Relaxed structures from a DFT study of an ordered monolayer of the sulfonic acid C10H5F17O3S (R-SO3H → RSO3* + ½ H2, R = 1H,1H,2H,2H-perfluorodecyl) on bare W(110)

They can include metastable forms, forms that only their symmetry keeps from distorting, and reference structures, such as a clean host or a free molecule. Many lattices were held, and may come from another functional. Learned potentials proposed many of the starting structures, and made any amorphous part.

A slab (10 C, 17 F, 4 H, 3 O, 1 S and 16 W atoms), relaxed in rev-vdW-DF2 with the first 8 atoms held:
51
Lattice="-5.4756 0 0 -0.9126 -5.1624 0 0 0 42" pbc="T T F"
W -5.476 -3.872 1
W -2.738 -3.872 1
W -3.65 -1.291 1
W -0.913 -1.291 1
W -4.563 -2.581 3.235
W -1.825 -2.581 3.235
W -2.738 0 3.235
W 0 0 3.235
W -5.486 -3.861 5.482
W -2.739 -3.873 5.485
W -3.648 -1.292 5.49
W -0.902 -1.3 5.492
W -3.664 -5.152 7.601
W -0.925 -5.159 7.699
W -4.523 -2.61 7.71
W -1.822 -2.558 7.718
O -0.16 -0.234 9.932
O -4.656 -2.514 9.962
O -1.652 -2.256 9.958
S -0.339 -1.661 10.332
C -0.364 -1.6 12.109
H -4.193 -0.168 12.1
H -1.206 -0.938 12.36
H -0.587 -2.617 12.465
H -3.726 -1.827 12.578
C -4.514 -1.063 12.658
C -4.718 -0.686 14.114
F -1.049 -4.79 14.19
F -3.834 -4.319 14.19
F -2.521 -1.281 14.732
F -5.274 -1.748 14.789
C -3.419 -0.253 14.855
C -4.508 -5.078 16.378
F -5.372 -4.026 16.482
F -2.622 -3.638 16.53
F -4.14 -1.014 16.972
F -1.443 -0.607 17.121
C -3.204 -4.7 17.159
C -3.462 -4.301 18.667
F -4.053 -3.074 18.679
F -1.274 -3.416 18.904
F -3.393 -0.047 19.236
C -2.166 -4.232 19.542
F -0.728 -0.325 19.645
F -2.852 -2.403 20.931
C -2.384 -3.683 20.993
F -5.634 -2.863 21.326
F -3.297 -4.473 21.63
C -1.104 -3.649 21.888
F -6.081 -4.888 22.077
F -1.438 -3.128 23.09

A slab (10 C, 17 F, 4 H, 3 O, 1 S and 16 W atoms), relaxed in rev-vdW-DF2 with the first 8 atoms held:
51
Lattice="5.4756 0 0 -1.8252 5.1624 0 0 0 42" pbc="T T F"
W 0.913 1.291 1
W 3.65 1.291 1
W 0 3.872 1
W 2.738 3.872 1
W 0 0 3.235
W 2.738 0 3.235
W -0.913 2.581 3.235
W 1.825 2.581 3.235
W 0.913 1.291 5.496
W 3.662 1.282 5.493
W -0.012 3.882 5.474
W 2.739 3.871 5.496
W 1.808 2.595 7.596
W 2.741 0.016 7.713
W 4.556 2.572 7.712
W -1.794 5.136 7.719
O 5.38 0.043 9.924
O 2.915 0.303 9.981
O 4.403 2.327 9.961
S 4.232 0.897 10.339
C 4.317 0.902 12.119
H 2.194 3.894 12.065
H -0.095 1.09 12.332
H 3.741 1.768 12.469
C 1.993 4.75 12.73
H 0.907 4.793 12.898
F 3.957 3.926 13.788
C 2.719 4.501 14.046
F 1.692 2.397 14.354
F 4.788 0.527 14.693
C 1.943 3.574 15.027
F 0.751 4.185 15.297
F 3.742 2.468 16.12
C 2.652 3.243 16.388
F 1.209 1.395 16.815
F 3.07 4.41 16.952
C 1.738 2.494 17.428
F 0.725 3.333 17.793
F 3.453 1.129 18.38
C 2.494 2.036 18.73
F 0.957 0.293 19.251
F 3.097 3.129 19.278
C 1.571 1.373 19.815
F 0.618 2.272 20.202
F 1.417 5.098 20.752
C 2.33 0.891 21.1
F 2.987 1.946 21.66
F -1.09 4.368 21.739
C 1.414 0.274 22.21
F 0.532 1.185 22.675
F 0.377 5.034 23.231

A slab (10 C, 17 F, 4 H, 3 O, 1 S and 16 W atoms), relaxed in rev-vdW-DF2 with the first 8 atoms held:
51
Lattice="-5.4756 0 0 -0.9126 -5.1624 0 0 0 42" pbc="T T F"
W -5.476 -3.872 1
W -2.738 -3.872 1
W -3.65 -1.291 1
W -0.913 -1.291 1
W -4.563 -2.581 3.235
W -1.825 -2.581 3.235
W -2.738 0 3.235
W 0 0 3.235
W -5.464 -3.88 5.486
W -2.735 -3.869 5.485
W -3.663 -1.283 5.495
W -0.915 -1.288 5.491
W -1.817 -2.591 7.603
W -0.951 -5.136 7.706
W -4.551 -2.583 7.705
W -2.74 -0.025 7.721
O -2.914 -0.313 9.93
O -5.388 -0.043 9.941
O -4.41 -2.326 9.995
S -4.231 -0.887 10.338
H -2.337 -1.922 12.12
C -4.205 -0.767 12.113
H -4.873 -4.871 12.29
H -5.233 -0.941 12.459
C -3.198 -1.715 12.776
H -3.674 -2.676 13.02
F -1.708 -0.122 13.718
C -2.676 -1.061 14.049
F -1.028 -2.712 14.433
F -3.69 -0.376 14.68
C -2.059 -2.062 15.074
F -3.028 -2.976 15.383
F -0.478 -0.61 16.096
C -1.522 -1.432 16.408
F -5.558 -3.268 16.903
F -2.522 -0.688 16.957
C -1.032 -2.474 17.48
F -2.094 -3.246 17.855
F -4.757 -1.15 18.411
C -0.42 -1.812 18.77
F -1.32 -0.913 19.261
F -4.702 -3.784 19.398
C -5.527 -2.825 19.914
F -1.194 -3.419 20.365
F -3.574 -1.721 20.734
C -4.799 -2.167 21.136
F -5.532 -1.106 21.585
F -3.875 -4.22 21.986
C -4.565 -3.118 22.358
F -5.735 -3.495 22.913
F -3.842 -2.445 23.281

A slab (10 C, 17 F, 4 H, 3 O, 1 S and 20 W atoms), relaxed in rev-vdW-DF2 with the first 10 atoms held:
55
Lattice="-6.3882 2.5812 0 -0.9126 -5.1624 0 0 0 42" pbc="T T F"
W -2.738 -3.872 1
W -6.388 -1.291 1
W -3.65 -1.291 1
W -0.913 -1.291 1
W -4.563 1.291 1
W -4.563 -2.581 3.235
W -1.825 -2.581 3.235
W -5.476 0 3.235
W -2.738 0 3.235
W 0 0 3.235
W -2.729 -3.883 5.499
W -6.395 -1.28 5.486
W -3.642 -1.302 5.478
W -0.92 -1.278 5.49
W -4.563 1.286 5.486
W -4.574 -2.562 7.618
W -5.47 -0.007 7.628
W -1.839 -2.584 7.704
W -2.753 0.021 7.724
W -6.343 2.551 7.718
O -2.016 -2.826 9.941
O -1.006 -5.094 9.968
O -2.56 0.288 9.952
S -2.173 -4.257 10.342
H -3.577 -2.539 12.034
C -2.159 -4.214 12.121
F -4.42 0.761 12.206
H -1.16 -3.827 12.366
H -1.3 -0.097 12.455
C -3.245 -3.322 12.736
C -3.559 1.079 13.225
H -2.808 -2.81 13.606
F -5.697 -2.109 13.685
F -3.185 -0.116 13.826
F -6.457 0.811 14.024
C -5.257 -3.258 14.296
C -5.562 1.201 14.989
F -1.441 -4.613 15.328
F -4.372 -2.91 15.28
F -5.103 0.094 15.637
F -1.981 -1.7 15.96
C -6.33 2.107 16.026
C -1.06 -1.218 16.847
F -6.348 -2.531 16.907
F -2.284 0.793 17.272
F -0.501 -2.267 17.517
F -3.91 -1.412 17.751
C -1.789 -0.312 17.906
C -2.976 -1.006 18.658
F -0.872 0.083 18.836
F -4.277 0.974 19.093
F -2.503 -2.096 19.33
C -3.718 -0.099 19.698
F -4.701 -0.833 20.267
F -2.879 0.328 20.663

A slab (10 C, 17 F, 4 H, 3 O, 1 S and 20 W atoms), relaxed in rev-vdW-DF2 with the first 10 atoms held:
55
Lattice="-6.3882 2.5812 0 -0.9126 -5.1624 0 0 0 42" pbc="T T F"
W -2.738 -3.872 1
W -6.388 -1.291 1
W -3.65 -1.291 1
W -0.913 -1.291 1
W -4.563 1.291 1
W -4.563 -2.581 3.235
W -1.825 -2.581 3.235
W -5.476 0 3.235
W -2.738 0 3.235
W 0 0 3.235
W -2.737 -3.876 5.486
W -6.379 -1.302 5.503
W -3.655 -1.28 5.483
W -0.904 -1.302 5.479
W -4.572 1.301 5.491
W -1.831 -2.563 7.622
W -2.729 -0.008 7.626
W -0.928 -5.142 7.731
W -4.517 -2.61 7.711
W -5.488 -0.002 7.706
O -4.647 -2.528 9.917
O -7.106 -2.307 9.963
O -5.648 -0.263 10.005
S -5.801 -1.702 10.357
H -4.96 1.225 11.798
C -5.774 -1.786 12.144
F -3.233 -3.02 12.275
H -6.726 -1.347 12.474
H -4.946 -1.139 12.461
C -5.612 -3.24 12.613
F -3.12 0.183 12.946
C -4.199 -3.608 13.056
H -5.384 1.712 13.451
F -1.726 -2.302 14.383
F -1.868 -4.518 14.493
C -3.898 -3.237 14.545
F -4.295 -1.938 14.753
C -2.39 -3.342 14.97
F -3.752 1.119 15.34
F -6.302 0.139 16.201
C -2.14 -3.3 16.519
F -6.548 -2.02 16.658
C -0.624 -3.347 16.937
F -2.702 -2.153 17.004
F -2.754 -4.377 17.087
F -4.428 -0.069 18.143
C -6.763 -0.447 18.457
F -0.621 -1.7 18.658
F -5.062 -2.09 18.827
C -5.304 -0.751 18.939
F -1.242 -3.761 19.215
C -4.996 -0.357 20.422
F -5.154 0.968 20.626
F -3.709 -0.683 20.682
F -5.798 -1.032 21.272

A slab (10 C, 17 F, 4 H, 3 O, 1 S and 20 W atoms), relaxed in rev-vdW-DF2 with the first 10 atoms held:
55
Lattice="-6.3882 2.5812 0 -0.9126 -5.1624 0 0 0 42" pbc="T T F"
W -2.738 -3.872 1
W -6.388 -1.291 1
W -3.65 -1.291 1
W -0.913 -1.291 1
W -4.563 1.291 1
W -4.563 -2.581 3.235
W -1.825 -2.581 3.235
W -5.476 0 3.235
W -2.738 0 3.235
W 0 0 3.235
W -2.747 -3.86 5.501
W -6.388 -1.287 5.486
W -3.643 -1.302 5.49
W -0.921 -1.279 5.479
W -4.558 1.28 5.485
W -5.482 0.007 7.628
W -6.379 2.562 7.621
W -1.811 -2.602 7.724
W -4.609 -2.55 7.718
W -2.726 0.003 7.706
O -4.463 -2.633 9.941
O -2.005 -2.882 9.958
O -2.571 0.253 9.967
S -3.311 -3.479 10.356
H -1.77 -1.959 12.123
C -3.362 -3.47 12.156
H -4.354 -3.059 12.387
F -6.865 -1.629 12.436
H -2.439 0.637 12.459
C -2.25 -2.654 12.831
C -1.183 -3.556 13.421
F -5.736 0.539 13.55
H -2.682 -2.067 13.653
F -1.779 -4.537 14.202
C -6.558 -0.22 14.342
F -5.148 -2.141 14.519
F -3.542 -0.122 15.054
F -0.884 -1.965 15.158
C -5.688 -1.128 15.273
C -4.504 -0.382 15.995
F -6.505 -1.672 16.214
F -4.956 0.801 16.5
F -3.454 -2.405 16.647
F -1.745 -0.077 16.962
C -3.861 -1.205 17.168
C -2.646 -0.512 17.887
F -4.81 -1.428 18.118
F -1.33 -2.484 18.212
F -3.13 0.567 18.572
C -1.895 -1.445 18.898
F -6.18 2.296 18.87
C -0.742 -0.762 19.705
F -2.789 -1.941 19.801
F -1.207 0.249 20.467
F -6.569 0.889 20.509

A slab (10 C, 17 F, 4 H, 3 O, 1 S and 24 W atoms), relaxed in rev-vdW-DF2 with the first 12 atoms held:
59
Lattice="-8.2133 0 0 -0.9126 -5.1624 0 0 0 42" pbc="T T F"
W -8.213 -3.872 1
W -5.476 -3.872 1
W -2.738 -3.872 1
W -6.388 -1.291 1
W -3.65 -1.291 1
W -0.913 -1.291 1
W -7.301 -2.581 3.235
W -4.563 -2.581 3.235
W -1.825 -2.581 3.235
W -5.476 0 3.235
W -2.738 0 3.235
W 0 0 3.235
W -8.223 -3.86 5.479
W -5.47 -3.882 5.49
W -2.748 -3.862 5.5
W -6.378 -1.296 5.483
W -3.643 -1.306 5.491
W -0.919 -1.278 5.48
W -6.402 -5.155 7.64
W -8.181 -0.014 7.626
W -7.308 -2.584 7.652
W -4.612 -2.553 7.726
W -1.816 -2.601 7.725
W -2.724 0 7.71
O -3.454 -4.924 9.932
O -1.996 -2.877 9.922
O -4.461 -2.659 9.991
S -3.288 -3.495 10.342
H -0.884 -0.066 11.852
C -3.215 -3.566 12.121
F -8.451 -3.08 12.15
H -4.212 -3.92 12.422
H -3.098 -2.529 12.471
C -2.111 -4.511 12.628
F -6.601 -0.338 12.837
C -0.89 -3.768 13.143
H -2.508 -5.099 13.468
C -8.07 -4.73 13.821
F -6.288 -3.133 13.846
F -1.283 -2.825 14.083
F -4.271 -0.438 14.161
C -6.929 -4.041 14.647
F -7.843 -0.389 14.68
C -5.847 -5.031 15.22
F -4.061 -3.465 15.389
F -7.499 -3.384 15.695
F -2.267 -0.94 15.832
F -5.563 -0.85 15.925
C -4.773 -4.352 16.154
F -1.882 -3.879 16.845
C -2.851 -0.196 16.818
F -5.403 -3.674 17.151
F -8.332 -1.312 17.454
F -3.548 -1.027 17.646
C -2.628 -4.681 17.66
C -0.728 -0.513 18.358
F -3.191 -3.916 18.639
F -8.909 -4.948 18.996
F -1.37 -1.282 19.262

A slab (10 C, 17 F, 4 H, 3 O, 1 S and 24 W atoms), relaxed in rev-vdW-DF2 with the first 12 atoms held:
59
Lattice="5.4756 0 0 -2.7378 7.7436 0 0 0 42" pbc="T T F"
W 0.913 1.291 1
W 3.65 1.291 1
W 0 3.872 1
W 2.738 3.872 1
W -0.913 6.453 1
W 1.825 6.453 1
W 0 0 3.235
W 2.738 0 3.235
W -0.913 2.581 3.235
W 1.825 2.581 3.235
W -1.825 5.162 3.235
W 0.913 5.162 3.235
W 0.916 1.291 5.502
W 3.663 1.285 5.503
W 0.006 3.879 5.478
W 2.751 3.865 5.488
W -0.931 6.455 5.483
W 1.811 6.458 5.493
W 1.817 2.61 7.617
W 3.644 5.146 7.641
W 0.906 5.156 7.637
W 2.733 0.019 7.724
W 4.556 2.585 7.738
W -2.697 7.704 7.724
O 2.916 0.256 9.937
O 5.384 0.057 9.951
O 4.362 2.306 9.985
S 4.211 0.872 10.356
H 0.32 6.701 11.999
C 4.133 0.86 12.141
F 2.875 5.961 12.152
H 3.408 1.653 12.376
H -0.355 1.184 12.504
C 0.935 7.26 12.724
F 0.954 4.297 13.009
C 2.078 6.376 13.191
H 0.299 7.458 13.598
F 3.639 3.93 13.846
C 1.559 5.101 13.938
F 2.898 7.084 14.059
F 1.659 2.112 14.367
C 2.636 4.267 14.714
F 0.612 5.498 14.849
F 4.136 1.722 15.37
C 2.093 2.944 15.37
F 3.148 5.051 15.705
F 1.974 0.082 16.067
C 3.154 2.151 16.224
F 1.036 3.257 16.171
F 1.842 7.343 16.901
C 2.573 0.903 16.982
F 3.704 2.984 17.15
F -0.278 5.702 17.681
C 3.635 0.063 17.771
F 1.634 1.332 17.874
C 0.323 6.562 18.532
F 4.238 0.859 18.699
F 1.355 5.926 19.13
F -0.565 6.938 19.476

A slab (10 C, 17 F, 4 H, 3 O, 1 S and 24 W atoms), relaxed in rev-vdW-DF2 with the first 12 atoms held:
59
Lattice="-4.563 5.1624 0 -3.6504 -5.1624 0 0 0 42" pbc="T T F"
W -2.738 -3.872 1
W -6.388 -1.291 1
W -3.65 -1.291 1
W -0.913 -1.291 1
W -4.563 1.291 1
W -1.825 1.291 1
W -4.563 -2.581 3.235
W -1.825 -2.581 3.235
W -5.476 0 3.235
W -2.738 0 3.235
W 0 0 3.235
W -3.65 2.581 3.235
W -2.746 -3.868 5.496
W -6.377 -1.299 5.481
W -3.638 -1.296 5.504
W -0.919 -1.285 5.495
W -4.562 1.292 5.492
W -1.83 1.293 5.472
W -5.501 0.002 7.623
W -3.644 2.596 7.638
W -4.561 5.158 7.629
W -4.569 -2.574 7.722
W -2.755 0.006 7.723
W -6.342 2.55 7.735
O -4.393 -2.31 9.945
O -2.962 -0.248 9.945
O -1.925 -2.498 9.994
S -3.108 -1.677 10.357
H -4.902 -0.309 11.861
C -3.156 -1.621 12.135
H -2.223 -1.117 12.423
F -2.438 2.605 12.424
H -3.107 -2.665 12.478
C -4.388 -0.865 12.661
C -5.396 -1.784 13.331
H -4.066 -0.125 13.41
F -6.937 0.028 13.396
F -4.928 3.224 13.757
F -4.753 -2.658 14.191
C -6.432 -0.983 14.177
C -3.993 3.364 14.75
F -3.582 2.118 15.125
F -5.753 -0.417 15.224
F -2.397 -0.913 15.382
F -3.771 -4.917 15.787
F -6.231 2.254 16.036
C -4.664 4.06 15.992
C -1.575 -1.568 16.262
F -4.169 -2.238 17.103
F -3.906 3.783 17.094
F -4.079 -0.038 17.427
C -2.063 -1.271 17.725
C -3.625 -1.245 17.869
F -1.58 -0.056 18.118
F -6.119 2.927 18.548
C -4.145 -1.444 19.329
F -5.468 -1.169 19.36
F -3.961 -2.716 19.738
F -3.504 -0.606 20.175
